Relaxed point defects in TaW4C5 (Amm2)

Each is one defect in a periodic cell, named by the atoms that it adds and removes. Nearby atoms may have rearranged, and its site needn't be the most stable one. Unless it was free, the lattice is the bulk crystal's, which may come from another functional.

One C vacancy (C34Ta7W28), relaxed in r2SCAN:
69
Lattice="5.6841 7.339 2.5438 5.6841 -7.339 2.5438 8.5262 0 -5.0875" pbc="T T T"
C 9.948 -2.909 -3.391
C 9.948 2.909 -3.391
C 7.131 0 -3.343
W 11.364 -4.397 -2.551
W 11.364 4.397 -2.551
W 8.496 -1.497 -2.529
W 11.397 -1.497 -2.529
W 14.212 -1.481 -2.541
W 8.496 1.497 -2.529
W 11.397 1.497 -2.529
W 14.212 1.481 -2.541
C 9.947 -4.405 -0.857
C 4.261 -1.497 -0.863
C 7.108 -1.516 -0.864
C 9.946 -1.497 -0.891
C 12.785 -1.514 -0.865
C 15.63 -1.507 -0.859
C 4.261 1.497 -0.863
C 7.108 1.516 -0.864
C 9.946 1.497 -0.891
C 12.785 1.514 -0.865
C 15.63 1.507 -0.859
C 9.947 4.405 -0.857
C 12.789 -4.401 -0.847
C 12.789 4.401 -0.847
W 8.526 -5.864 0.007
W 11.365 -5.861 0.004
W 8.527 -2.951 -0.007
W 5.688 -2.947 -0.005
W 11.365 -2.947 -0.007
W 14.21 -2.944 -0.006
Ta 2.868 0 -0.01
Ta 5.681 0 0.007
Ta 8.526 0 -0.006
Ta 11.366 0 -0.004
Ta 14.214 0 0.005
Ta 17.053 0 0.007
W 5.688 2.947 -0.005
W 11.365 2.947 -0.007
W 14.21 2.944 -0.006
W 8.527 2.951 -0.007
W 8.526 5.864 0.007
W 11.365 5.861 0.004
C 7.105 -5.85 1.703
C 4.263 -2.943 1.696
C 7.104 -2.94 1.689
C 9.946 -2.94 1.686
C 12.789 -2.933 1.691
C 4.238 0 1.743
C 7.103 0 1.736
C 9.944 0 1.735
C 12.789 0 1.735
C 15.633 0 1.739
C 4.263 2.943 1.696
C 7.104 2.94 1.689
C 9.946 2.94 1.686
C 12.789 2.933 1.691
C 7.105 5.85 1.703
W 5.684 -4.403 2.542
W 8.526 -4.4 2.542
W 8.525 -1.481 2.545
W 11.368 -1.475 2.548
W 8.525 1.481 2.545
W 11.368 1.475 2.548
W 5.684 4.403 2.542
W 8.526 4.4 2.542
C 9.95 -1.495 4.223
C 9.95 1.495 4.223
Ta 11.342 0 5.076
